Relaxed structures from a DFT study of interstitial O at the coincidence interface of tetragonal MoSi2(110) with N-terminated WC-type TaN(0001)

They can include metastable forms and reference structures, such as a clean host or a free molecule. Learned potentials proposed many of the starting structures, and made any amorphous part.

A periodic cell (Mo26N36OSi52Ta27), relaxed in r2SCAN with the first 30 atoms held:
142
Lattice="9.0347 0 0 4.4959 7.8367 0 0.5034 -0.3891 24.8409" pbc="T T T"
Ta 1.524 0.861 20.766
Ta 4.496 0.863 20.803
Ta 2.999 3.505 20.783
Ta 9.02 3.482 20.843
Ta 4.472 6.081 20.781
Ta 7.511 6.122 20.767
Ta 10.539 6.083 20.791
Ta 7.519 0.87 20.866
Ta 6.007 3.479 20.857
N 9.16 1.657 22.003
N 10.509 4.342 21.984
N 4.483 4.357 21.986
N 7.504 4.51 22
N 12.018 6.946 21.991
N 2.969 1.717 22.114
N 5.902 1.678 22.077
N 5.995 6.963 22.062
N 8.972 6.95 22.118
Mo 2.975 -0.02 23.654
Si 9.589 1.343 23.716
Si 7.448 5.036 23.714
Si 5.285 6.551 23.707
Si 5.327 1.342 23.775
Si 2.987 2.552 23.764
Si 9.707 6.548 23.767
Mo 9.79 3.927 23.936
Mo 7.496 -0.088 23.971
Mo 5.165 3.935 23.969
Si 11.974 5.192 24.121
Si 7.537 2.621 24.21
Si 3.541 1.025 1.237
Si 5.846 7.59 1.179
Si 8.1 1.005 1.302
Mo 5.806 2.336 1.341
Mo 10.348 2.347 1.264
Si 3.576 3.647 1.297
Si 10.316 4.949 1.345
Si 5.796 4.986 1.298
Mo 8.077 6.273 1.263
Si 10.331 7.584 1.297
Si 8.11 3.674 1.403
Mo 12.605 6.273 1.351
Mo 2.42 0.404 3.539
Si 9.21 1.71 3.542
Si 2.395 3 3.535
Si 6.936 5.647 3.543
Si 9.159 6.93 3.536
Mo 6.934 0.41 3.569
Si 4.675 1.71 3.571
Si 6.906 3.004 3.578
Mo 4.671 4.318 3.568
Mo 9.186 4.325 3.569
Si 11.464 5.645 3.559
Si 4.656 6.934 3.561
Si 3.505 1.062 5.818
Si 8.023 1.065 5.823
Mo 5.774 2.374 5.828
Mo 10.29 2.377 5.803
Si 3.527 3.693 5.8
Si 8.04 3.689 5.815
Si 5.756 4.987 5.812
Si 10.283 4.991 5.824
Mo 8.031 6.3 5.809
Mo 12.543 6.307 5.822
Si 5.776 7.613 5.813
Si 10.296 7.614 5.82
Si 2.323 3.019 8.028
Si 6.907 5.676 8.042
Mo 2.371 0.43 8.075
Mo 6.874 0.459 8.124
Si 9.146 1.733 8.078
Si 4.612 1.763 8.103
Si 6.866 3.06 8.087
Mo 9.134 4.346 8.057
Mo 4.611 4.356 8.058
Si 11.407 5.664 8.094
Si 4.614 6.98 8.103
Si 9.13 6.97 8.074
Si 3.33 3.657 10.215
Si 5.812 5.101 10.183
Mo 12.543 6.311 10.237
Mo 10.247 2.372 10.3
Mo 5.667 2.527 10.334
Si 10.164 4.907 10.314
Mo 8.007 6.305 10.295
Si 5.611 -0.109 10.355
Si 3.417 1.078 10.388
Si 7.984 1.202 10.374
Si 8.012 3.719 10.357
Si 5.796 7.576 10.467
O 3.384 4.682 11.712
Si 4.826 3.909 12.235
Si 6.44 1.133 12.274
Mo 10.699 6.302 12.285
Mo 8.736 0.103 12.486
Si 7.586 6.025 12.742
Si 10.585 2.62 12.831
N 2.908 1.832 13.746
N 9.173 1.774 13.742
N 10.553 4.229 13.731
N 6.18 6.855 13.745
N 9.077 6.87 13.75
N 7.567 4.502 13.8
N 12.084 6.878 13.846
N 6.065 1.675 13.863
N 4.654 4.272 13.861
Ta 1.571 0.8 15.041
Ta 4.514 0.857 15.011
Ta 9.021 3.506 15.038
Ta 4.588 6.052 15.042
Ta 7.622 0.854 15.088
Ta 6.111 3.441 15.075
Ta 3.067 3.472 15.076
Ta 10.574 6.022 15.079
Ta 7.583 6.094 15.199
N 3.042 1.723 16.503
N 6.058 1.705 16.517
N 9.069 1.718 16.536
N 4.571 4.336 16.519
N 10.554 4.328 16.514
N 6.03 6.941 16.544
N 12.074 6.948 16.529
N 9.083 6.971 16.534
N 7.561 4.334 16.554
Ta 1.528 0.858 17.925
Ta 4.546 0.861 17.93
Ta 3.033 3.468 17.925
Ta 9.052 3.462 17.942
Ta 4.526 6.078 17.927
Ta 10.554 6.085 17.939
Ta 7.554 0.855 17.952
Ta 6.044 3.463 17.951
Ta 7.541 6.085 17.966
N 3.024 1.744 19.335
N 4.522 4.343 19.331
N 10.54 4.343 19.331
N 6.003 6.956 19.33
N 9.046 6.963 19.347
N 12.04 6.957 19.336
N 6.028 1.729 19.377
N 9.05 1.734 19.353
N 7.535 4.343 19.362

A slab (Mo26N36OSi52Ta27), relaxed in r2SCAN with the first 30 atoms held:
142
Lattice="9.0347 0 0 4.4959 7.8367 0 0 0 36.56" pbc="T T F"
Ta 1.524 0.861 13.285
Ta 4.496 0.863 13.322
Ta 2.999 3.505 13.303
Ta 4.472 6.081 13.3
Ta 7.511 6.122 13.287
Ta 10.539 6.083 13.31
Ta 7.519 0.87 13.385
Ta 6.007 3.479 13.376
Ta 9.02 3.482 13.363
N 9.16 1.657 14.522
N 10.509 4.342 14.503
N 4.483 4.357 14.505
N 7.504 4.51 14.52
N 12.018 6.946 14.511
N 2.969 1.717 14.634
N 5.902 1.678 14.597
N 5.995 6.963 14.581
N 8.972 6.95 14.637
Si 9.589 1.343 16.235
Si 7.448 5.036 16.233
Si 5.285 6.551 16.226
Mo 7.471 7.817 16.174
Si 5.327 1.342 16.294
Si 2.987 2.552 16.283
Si 9.707 6.548 16.286
Mo 5.165 3.935 16.488
Mo 9.79 3.927 16.455
Mo 11.992 7.749 16.491
Si 11.974 5.192 16.64
Si 7.537 2.621 16.73
N 6.027 1.749 6.52
N 9.043 1.748 6.514
N 3.018 1.75 6.503
N 4.517 4.361 6.507
N 7.527 4.364 6.513
N 10.538 4.361 6.506
N 6.013 6.973 6.497
N 9.027 6.974 6.504
N 12.038 6.976 6.509
Ta 1.507 0.871 7.495
Ta 4.515 0.873 7.505
Ta 7.528 0.877 7.516
Ta 3.005 3.484 7.493
Ta 6.018 3.485 7.514
Ta 9.023 3.484 7.51
Ta 4.505 6.1 7.492
Ta 7.513 6.101 7.496
Ta 10.524 6.1 7.495
N 3.004 1.74 9.08
N 6.017 1.742 9.1
N 9.018 1.742 9.092
N 4.506 4.349 9.082
N 7.51 4.347 9.091
N 10.519 4.351 9.08
N 5.998 6.965 9.075
N 9.011 6.968 9.081
N 12.021 6.973 9.084
Ta 1.5 0.871 10.449
Ta 2.999 3.482 10.449
Ta 4.496 6.095 10.448
Ta 7.509 6.096 10.45
Ta 4.512 0.871 10.463
Ta 7.522 0.872 10.477
Ta 6.011 3.482 10.474
Ta 9.019 3.482 10.466
Ta 10.52 6.096 10.451
N 5.99 6.96 11.848
N 6.012 1.74 11.904
N 9.031 1.742 11.881
N 3.007 1.754 11.862
N 4.5 4.353 11.856
N 7.516 4.359 11.879
N 10.523 4.353 11.855
N 9.024 6.963 11.864
N 12.022 6.965 11.859
Si 6.377 7.183 18.544
Si 4.074 0.617 18.607
Mo 1.847 1.939 18.632
Mo 8.608 5.865 18.632
Si 8.632 0.6 18.666
Mo 6.339 1.93 18.708
Si 4.108 3.241 18.666
Si 10.847 4.54 18.712
Si 6.327 4.579 18.665
Mo 4.103 5.865 18.713
Si 10.863 7.178 18.667
Si 8.643 3.263 18.77
Si 5.232 1.288 20.945
Si 9.769 1.29 20.921
Si 2.953 2.579 20.907
Si 7.466 2.582 20.947
Mo 5.228 3.895 20.94
Mo 9.744 3.902 20.941
Si 7.49 5.223 20.919
Si 12.02 5.22 20.93
Si 5.215 6.512 20.924
Si 9.714 6.507 20.906
Mo 7.473 7.819 20.915
Mo 11.987 7.825 20.937
Si 4.086 0.627 23.196
Si 8.615 0.631 23.193
Mo 1.839 1.945 23.195
Mo 6.364 1.933 23.199
Si 4.104 3.251 23.182
Si 8.626 3.25 23.196
Si 6.344 4.546 23.195
Si 10.861 4.546 23.207
Mo 4.088 5.87 23.183
Mo 8.611 5.854 23.19
Si 6.358 7.175 23.186
Si 10.873 7.172 23.184
Mo 5.222 3.908 25.414
Si 12.012 5.202 25.421
Si 5.228 1.312 25.457
Si 9.764 1.294 25.474
Si 2.968 2.582 25.491
Si 7.486 2.609 25.467
Mo 9.744 3.906 25.48
Si 7.495 5.214 25.456
Si 5.231 6.515 25.457
Si 9.714 6.506 25.452
Mo 7.468 7.817 25.452
Mo 11.993 7.816 25.473
Mo 6.373 1.987 27.619
Si 6.372 4.546 27.619
Si 10.99 4.489 27.61
Mo 4.129 5.831 27.615
Si 10.736 7.316 27.636
Si 4.07 0.664 27.719
Si 8.603 0.728 27.72
Mo 1.833 1.911 27.701
Mo 8.639 5.878 27.706
Si 6.45 7.122 27.841
Si 4.203 3.214 27.873
Si 8.596 3.249 27.885
Si 7.126 0.577 29.646
Mo 10.861 5.96 29.576
Mo 4.736 7.029 29.701
Si 10.712 3.283 29.771
Si 3.873 4.534 29.902
Si 8.771 4.618 29.943
O 4.707 5.53 30.966

A slab (Mo26N36OSi52Ta27), relaxed in r2SCAN with the first 30 atoms held:
142
Lattice="9.0347 0 0 4.4959 7.8367 0 0 0 36.56" pbc="T T F"
Ta 1.524 0.861 13.285
Ta 4.496 0.863 13.322
Ta 2.999 3.505 13.303
Ta 4.472 6.081 13.3
Ta 7.511 6.122 13.287
Ta 10.539 6.083 13.31
Ta 7.519 0.87 13.385
Ta 6.007 3.479 13.376
Ta 9.02 3.482 13.363
N 9.16 1.657 14.522
N 10.509 4.342 14.503
N 4.483 4.357 14.505
N 7.504 4.51 14.52
N 12.018 6.946 14.511
N 2.969 1.717 14.634
N 5.902 1.678 14.597
N 5.995 6.963 14.581
N 8.972 6.95 14.637
Si 9.589 1.343 16.235
Si 7.448 5.036 16.233
Si 5.285 6.551 16.226
Mo 7.471 7.817 16.174
Si 5.327 1.342 16.294
Si 2.987 2.552 16.283
Si 9.707 6.548 16.286
Mo 5.165 3.935 16.488
Mo 9.79 3.927 16.455
Mo 11.992 7.749 16.491
Si 11.974 5.192 16.64
Si 7.537 2.621 16.73
N 6.027 1.749 6.52
N 9.043 1.749 6.514
N 3.018 1.75 6.503
N 4.517 4.361 6.507
N 7.527 4.365 6.513
N 10.538 4.361 6.506
N 6.013 6.974 6.497
N 9.027 6.975 6.504
N 12.038 6.976 6.509
Ta 1.507 0.871 7.495
Ta 4.515 0.873 7.504
Ta 7.528 0.877 7.516
Ta 3.004 3.484 7.493
Ta 6.018 3.485 7.514
Ta 9.023 3.484 7.51
Ta 4.505 6.1 7.492
Ta 7.513 6.101 7.495
Ta 10.524 6.1 7.495
N 3.004 1.74 9.08
N 6.017 1.742 9.1
N 9.018 1.742 9.092
N 4.506 4.349 9.082
N 7.51 4.347 9.091
N 10.519 4.351 9.08
N 5.998 6.965 9.075
N 9.011 6.968 9.081
N 12.021 6.973 9.084
Ta 1.5 0.871 10.449
Ta 2.999 3.482 10.449
Ta 4.496 6.095 10.448
Ta 7.509 6.096 10.45
Ta 4.512 0.871 10.463
Ta 7.522 0.872 10.477
Ta 6.011 3.482 10.474
Ta 9.019 3.482 10.466
Ta 10.52 6.096 10.451
N 5.99 6.96 11.848
N 6.012 1.74 11.904
N 9.031 1.742 11.881
N 3.007 1.754 11.862
N 4.5 4.353 11.856
N 7.516 4.359 11.88
N 10.523 4.353 11.855
N 9.024 6.963 11.864
N 12.022 6.964 11.859
Si 6.376 7.183 18.546
Si 4.073 0.618 18.609
Mo 1.845 1.939 18.627
Mo 8.608 5.864 18.626
Si 8.632 0.6 18.668
Mo 6.337 1.929 18.704
Si 4.106 3.24 18.667
Si 10.847 4.54 18.712
Si 6.326 4.579 18.666
Mo 4.103 5.866 18.71
Si 10.862 7.178 18.669
Si 8.641 3.263 18.771
Si 5.232 1.288 20.946
Si 9.767 1.289 20.925
Si 2.951 2.579 20.91
Si 7.465 2.581 20.948
Mo 5.226 3.893 20.934
Mo 9.743 3.902 20.935
Si 7.489 5.223 20.919
Si 12.018 5.22 20.932
Si 5.213 6.512 20.926
Si 9.715 6.507 20.907
Mo 7.472 7.819 20.904
Mo 11.985 7.825 20.933
Si 4.085 0.629 23.192
Si 8.614 0.628 23.206
Mo 1.84 1.935 23.184
Mo 6.364 1.932 23.198
Si 8.621 3.249 23.19
Si 4.103 3.251 23.183
Si 6.344 4.548 23.195
Si 10.857 4.545 23.218
Mo 4.089 5.87 23.173
Mo 8.604 5.865 23.176
Si 6.357 7.176 23.187
Si 10.874 7.17 23.188
Mo 5.22 3.91 25.407
Mo 9.761 3.914 25.414
Si 12.005 5.198 25.423
Si 5.224 6.519 25.445
Si 5.225 1.308 25.454
Si 9.754 1.316 25.489
Si 2.954 2.592 25.497
Si 7.488 2.604 25.485
Si 7.511 5.2 25.455
Si 9.72 6.507 25.456
Mo 7.461 7.824 25.452
Mo 11.99 7.812 25.482
Mo 6.326 1.967 27.62
Si 6.401 4.523 27.598
Si 10.856 4.536 27.61
Mo 4.153 5.826 27.613
Si 4.07 0.66 27.709
Si 8.584 0.807 27.736
Mo 1.839 1.943 27.73
Mo 8.612 5.869 27.679
Si 10.727 7.277 27.698
Si 4.172 3.245 27.811
Si 6.461 7.136 27.769
Si 8.464 3.239 28.299
Mo 4.719 7.124 29.613
Si 7.099 0.576 29.674
Si 2.286 3.401 29.695
Mo 11.113 5.93 29.694
O 8.37 3.421 30.032
Si 4.287 4.685 30.03
Si 8.957 4.961 30.022

A slab (Mo26N36OSi52Ta27), relaxed in r2SCAN with the first 30 atoms held:
142
Lattice="9.0347 0 0 4.4959 7.8367 0 0 0 36.56" pbc="T T F"
Ta 1.524 0.861 13.285
Ta 4.496 0.863 13.322
Ta 2.999 3.505 13.303
Ta 4.472 6.081 13.3
Ta 7.511 6.122 13.287
Ta 10.539 6.083 13.31
Ta 7.519 0.87 13.385
Ta 6.007 3.479 13.376
Ta 9.02 3.482 13.363
N 9.16 1.657 14.522
N 10.509 4.342 14.503
N 4.483 4.357 14.505
N 7.504 4.51 14.52
N 12.018 6.946 14.511
N 2.969 1.717 14.634
N 5.902 1.678 14.597
N 5.995 6.963 14.581
N 8.972 6.95 14.637
Si 9.589 1.343 16.235
Si 7.448 5.036 16.233
Si 5.285 6.551 16.226
Mo 7.471 7.817 16.174
Si 5.327 1.342 16.294
Si 2.987 2.552 16.283
Si 9.707 6.548 16.286
Mo 5.165 3.935 16.488
Mo 9.79 3.927 16.455
Mo 11.992 7.749 16.491
Si 11.974 5.192 16.64
Si 7.537 2.621 16.73
N 6.027 1.749 6.52
N 9.043 1.748 6.514
N 3.018 1.75 6.503
N 4.517 4.361 6.507
N 7.527 4.364 6.513
N 10.538 4.361 6.507
N 6.013 6.973 6.498
N 9.027 6.974 6.504
N 12.038 6.975 6.509
Ta 1.507 0.871 7.495
Ta 4.515 0.873 7.505
Ta 7.528 0.877 7.516
Ta 3.004 3.484 7.493
Ta 6.018 3.485 7.514
Ta 9.023 3.484 7.51
Ta 4.505 6.1 7.492
Ta 7.513 6.101 7.496
Ta 10.524 6.1 7.495
N 3.004 1.74 9.08
N 6.017 1.742 9.1
N 9.018 1.742 9.092
N 4.506 4.349 9.082
N 7.51 4.347 9.091
N 10.519 4.351 9.08
N 5.998 6.965 9.075
N 9.011 6.968 9.081
N 12.021 6.973 9.084
Ta 1.5 0.871 10.449
Ta 2.999 3.482 10.449
Ta 4.496 6.095 10.448
Ta 7.509 6.096 10.45
Ta 4.512 0.871 10.463
Ta 7.522 0.872 10.477
Ta 6.011 3.482 10.474
Ta 9.019 3.482 10.466
Ta 10.52 6.096 10.451
N 5.99 6.96 11.848
N 6.012 1.74 11.904
N 9.031 1.742 11.881
N 3.007 1.754 11.862
N 4.5 4.353 11.856
N 7.516 4.358 11.879
N 10.523 4.353 11.856
N 9.024 6.963 11.864
N 12.022 6.965 11.859
Si 6.377 7.183 18.542
Si 4.074 0.616 18.605
Mo 1.847 1.938 18.634
Mo 8.609 5.864 18.634
Si 8.632 0.599 18.667
Mo 6.339 1.929 18.708
Si 4.108 3.24 18.665
Si 10.847 4.538 18.711
Si 6.327 4.577 18.665
Mo 4.103 5.864 18.713
Si 10.864 7.177 18.667
Si 8.644 3.262 18.768
Si 5.233 1.286 20.944
Si 9.77 1.287 20.922
Si 2.953 2.576 20.907
Si 7.466 2.579 20.947
Mo 5.228 3.894 20.94
Mo 9.745 3.9 20.942
Si 7.492 5.222 20.917
Si 12.021 5.218 20.93
Si 5.214 6.51 20.923
Si 9.715 6.505 20.905
Mo 7.473 7.817 20.917
Mo 11.988 7.822 20.938
Si 4.088 0.626 23.191
Si 8.612 0.627 23.199
Mo 1.838 1.942 23.2
Mo 6.364 1.929 23.196
Si 4.106 3.248 23.183
Si 8.626 3.248 23.192
Si 6.344 4.545 23.191
Si 10.861 4.544 23.202
Mo 4.087 5.868 23.186
Mo 8.613 5.852 23.193
Si 6.359 7.173 23.186
Si 10.873 7.17 23.188
Mo 5.227 3.901 25.407
Si 7.498 5.216 25.45
Si 12.015 5.2 25.425
Si 5.227 1.307 25.459
Si 9.764 1.285 25.479
Si 2.97 2.584 25.494
Si 7.479 2.598 25.456
Mo 9.742 3.898 25.491
Si 5.226 6.512 25.454
Si 9.717 6.506 25.466
Mo 7.469 7.814 25.457
Mo 11.989 7.813 25.485
Mo 6.351 2.006 27.635
Si 6.377 4.546 27.601
Si 10.977 4.505 27.613
Mo 4.143 5.836 27.622
Si 4.08 0.661 27.705
Si 8.592 0.74 27.744
Mo 1.859 1.912 27.707
Mo 8.651 5.856 27.704
Si 10.737 7.319 27.689
Si 8.596 3.23 27.785
Si 4.189 3.257 27.841
Si 6.488 7.115 27.805
Mo 10.938 5.925 29.617
Mo 4.77 7.132 29.632
Si 7.132 0.472 29.812
O 6.464 1.93 29.831
Si 2.187 3.298 29.773
Si 9.016 4.406 29.836
Si 4.098 4.736 30.037

A slab (Mo26N36OSi52Ta27), relaxed in r2SCAN with the first 30 atoms held:
142
Lattice="9.0347 0 0 4.4959 7.8367 0 0 0 36.56" pbc="T T F"
Ta 1.524 0.861 13.285
Ta 4.496 0.863 13.322
Ta 2.999 3.505 13.303
Ta 4.472 6.081 13.3
Ta 7.511 6.122 13.287
Ta 10.539 6.083 13.31
Ta 7.519 0.87 13.385
Ta 6.007 3.479 13.376
Ta 9.02 3.482 13.363
N 9.16 1.657 14.522
N 10.509 4.342 14.503
N 4.483 4.357 14.505
N 7.504 4.51 14.52
N 12.018 6.946 14.511
N 2.969 1.717 14.634
N 5.902 1.678 14.597
N 5.995 6.963 14.581
N 8.972 6.95 14.637
Si 9.589 1.343 16.235
Si 7.448 5.036 16.233
Si 5.285 6.551 16.226
Mo 7.471 7.817 16.174
Si 5.327 1.342 16.294
Si 2.987 2.552 16.283
Si 9.707 6.548 16.286
Mo 5.165 3.935 16.488
Mo 9.79 3.927 16.455
Mo 11.992 7.749 16.491
Si 11.974 5.192 16.64
Si 7.537 2.621 16.73
O 11.289 6.544 5.415
N 11.953 6.928 6.437
N 2.97 1.719 6.483
N 5.962 1.694 6.51
N 9.001 1.673 6.509
N 10.497 4.244 6.502
N 4.438 4.33 6.497
N 7.481 4.332 6.52
N 5.931 6.975 6.495
N 8.907 6.996 6.502
Ta 1.491 0.861 7.465
Ta 4.492 0.859 7.475
Ta 2.983 3.47 7.464
Ta 6.002 3.476 7.532
Ta 8.969 3.474 7.529
Ta 4.554 6.05 7.548
Ta 10.444 6.049 7.483
Ta 7.477 6.053 7.516
Ta 7.511 0.941 7.567
N 12.035 6.976 9.018
N 3.002 1.738 9.073
N 6.031 1.76 9.113
N 9.002 1.758 9.099
N 4.529 4.353 9.096
N 7.521 4.355 9.114
N 10.502 4.377 9.076
N 6.002 6.942 9.082
N 9.025 6.94 9.076
Ta 1.498 0.87 10.442
Ta 2.998 3.485 10.441
Ta 10.524 6.099 10.444
Ta 4.514 0.869 10.455
Ta 7.52 0.872 10.479
Ta 6.012 3.483 10.483
Ta 9.018 3.485 10.474
Ta 4.493 6.094 10.451
Ta 7.51 6.095 10.457
N 5.988 6.963 11.849
N 6.01 1.737 11.905
N 9.032 1.739 11.881
N 3.005 1.753 11.857
N 4.495 4.353 11.857
N 7.517 4.359 11.884
N 10.526 4.356 11.855
N 9.027 6.964 11.864
N 12.021 6.964 11.859
Si 6.376 7.185 18.543
Si 4.072 0.618 18.607
Mo 1.845 1.94 18.633
Mo 8.607 5.866 18.632
Si 8.63 0.601 18.667
Mo 6.337 1.931 18.708
Si 4.106 3.242 18.666
Si 10.845 4.541 18.711
Si 6.325 4.58 18.664
Mo 4.101 5.867 18.713
Si 10.861 7.18 18.667
Si 8.642 3.265 18.769
Si 5.23 1.291 20.944
Si 9.767 1.292 20.922
Si 2.95 2.581 20.907
Si 7.463 2.584 20.947
Mo 5.226 3.897 20.939
Mo 9.742 3.905 20.941
Si 7.488 5.226 20.918
Si 12.018 5.223 20.931
Si 5.212 6.514 20.924
Si 9.712 6.51 20.906
Mo 7.47 7.821 20.916
Mo 11.984 7.828 20.937
Si 4.082 0.632 23.191
Si 8.611 0.631 23.197
Mo 1.834 1.947 23.196
Mo 6.36 1.935 23.199
Si 4.101 3.255 23.182
Si 8.621 3.254 23.193
Si 10.857 4.549 23.206
Si 6.34 4.551 23.193
Mo 4.084 5.873 23.183
Mo 8.608 5.86 23.191
Si 6.355 7.179 23.188
Si 10.87 7.175 23.187
Mo 5.218 3.914 25.406
Si 12.012 5.207 25.424
Si 5.222 1.315 25.456
Si 9.758 1.296 25.474
Si 2.962 2.592 25.495
Si 7.476 2.607 25.458
Mo 9.737 3.909 25.48
Si 7.491 5.22 25.454
Si 5.223 6.518 25.46
Si 9.711 6.514 25.459
Mo 7.459 7.824 25.456
Mo 11.988 7.815 25.48
Mo 6.349 1.996 27.608
Si 6.376 4.536 27.62
Si 10.963 4.522 27.6
Mo 4.142 5.829 27.633
Si 4.073 0.671 27.715
Si 8.582 0.763 27.745
Mo 1.843 1.923 27.712
Mo 8.639 5.871 27.699
Si 10.725 7.324 27.671
Si 8.578 3.244 27.834
Si 6.467 7.125 27.807
Si 4.193 3.246 27.851
Mo 10.943 5.954 29.609
Mo 4.704 7.131 29.642
Si 7.099 0.592 29.673
Si 2.098 3.353 29.747
Si 8.943 4.497 29.854
Si 4.074 4.73 30.056

A slab (Mo26N36OSi52Ta27), relaxed in r2SCAN with the first 30 atoms held:
142
Lattice="9.0347 0 0 4.4959 7.8367 0 0 0 36.56" pbc="T T F"
Ta 1.524 0.861 13.285
Ta 4.496 0.863 13.322
Ta 2.999 3.505 13.303
Ta 4.472 6.081 13.3
Ta 7.511 6.122 13.287
Ta 10.539 6.083 13.31
Ta 7.519 0.87 13.385
Ta 6.007 3.479 13.376
Ta 9.02 3.482 13.363
N 9.16 1.657 14.522
N 10.509 4.342 14.503
N 4.483 4.357 14.505
N 7.504 4.51 14.52
N 12.018 6.946 14.511
N 2.969 1.717 14.634
N 5.902 1.678 14.597
N 5.995 6.963 14.581
N 8.972 6.95 14.637
Si 9.589 1.343 16.235
Si 7.448 5.036 16.233
Si 5.285 6.551 16.226
Mo 7.471 7.817 16.174
Si 5.327 1.342 16.294
Si 2.987 2.552 16.283
Si 9.707 6.548 16.286
Mo 5.165 3.935 16.488
Mo 9.79 3.927 16.455
Mo 11.992 7.749 16.491
Si 11.974 5.192 16.64
Si 7.537 2.621 16.73
N 6.027 1.749 6.52
N 9.043 1.748 6.514
N 3.018 1.75 6.503
N 4.517 4.361 6.507
N 7.527 4.364 6.513
N 10.538 4.361 6.506
N 6.013 6.973 6.497
N 9.027 6.974 6.504
N 12.038 6.976 6.509
Ta 1.507 0.871 7.495
Ta 4.515 0.873 7.505
Ta 7.528 0.877 7.516
Ta 3.005 3.484 7.493
Ta 6.018 3.485 7.514
Ta 9.023 3.484 7.51
Ta 4.505 6.1 7.492
Ta 7.513 6.101 7.496
Ta 10.524 6.1 7.495
N 3.004 1.74 9.08
N 6.017 1.742 9.1
N 9.018 1.742 9.092
N 4.506 4.349 9.082
N 7.51 4.347 9.091
N 10.519 4.351 9.08
N 5.998 6.965 9.075
N 9.011 6.968 9.081
N 12.021 6.973 9.084
Ta 1.5 0.871 10.449
Ta 2.999 3.482 10.449
Ta 4.496 6.095 10.448
Ta 7.509 6.096 10.45
Ta 4.512 0.871 10.463
Ta 7.522 0.872 10.477
Ta 6.011 3.482 10.474
Ta 9.019 3.482 10.466
Ta 10.52 6.096 10.451
N 5.99 6.96 11.848
N 6.012 1.74 11.904
N 9.031 1.742 11.881
N 3.007 1.754 11.862
N 4.5 4.353 11.856
N 7.516 4.359 11.879
N 10.523 4.353 11.856
N 9.024 6.963 11.864
N 12.022 6.965 11.859
Si 6.378 7.183 18.543
Si 4.074 0.616 18.61
Mo 1.847 1.938 18.631
Mo 8.608 5.864 18.631
Si 8.632 0.599 18.667
Mo 6.339 1.929 18.707
Si 4.108 3.24 18.666
Si 10.847 4.539 18.712
Si 6.327 4.578 18.666
Mo 4.103 5.865 18.712
Si 10.862 7.177 18.668
Si 8.643 3.263 18.77
Si 5.233 1.288 20.944
Si 9.77 1.288 20.92
Si 2.955 2.578 20.909
Si 7.467 2.581 20.948
Mo 5.229 3.894 20.941
Mo 9.744 3.901 20.94
Si 7.492 5.223 20.921
Si 12.021 5.218 20.927
Si 5.216 6.511 20.924
Si 9.714 6.505 20.91
Mo 7.475 7.818 20.913
Mo 11.987 7.823 20.935
Si 4.088 0.626 23.186
Si 8.614 0.627 23.189
Mo 1.838 1.941 23.19
Mo 6.367 1.928 23.197
Si 4.109 3.252 23.203
Si 8.622 3.25 23.202
Si 6.35 4.548 23.193
Si 10.858 4.544 23.197
Mo 4.088 5.872 23.178
Mo 8.608 5.853 23.2
Si 6.362 7.171 23.19
Si 10.871 7.168 23.19
Mo 5.207 3.904 25.393
Si 12.008 5.2 25.404
Si 5.245 6.497 25.427
Si 5.23 1.303 25.458
Si 9.758 1.288 25.455
Si 2.964 2.585 25.479
Si 7.459 2.618 25.461
Mo 9.74 3.9 25.486
Si 7.481 5.2 25.52
Si 9.713 6.503 25.475
Mo 7.463 7.814 25.461
Mo 11.989 7.81 25.469
Mo 6.355 1.98 27.616
Si 10.975 4.531 27.601
Mo 4.137 5.857 27.57
Si 4.088 0.659 27.726
Si 8.582 0.787 27.694
Mo 1.847 1.917 27.699
Si 4.208 3.248 27.731
Si 8.563 3.261 27.745
Mo 8.688 5.859 27.733
Si 6.512 7.095 27.747
Si 10.76 7.315 27.706
Si 6.398 4.534 28.277
Mo 4.783 7.244 29.531
Mo 11.171 5.941 29.65
Si 7.148 0.631 29.666
Si 2.447 3.292 29.693
Si 9.237 4.412 29.789
Si 4.335 4.739 29.887
O 6.011 4.611 29.997
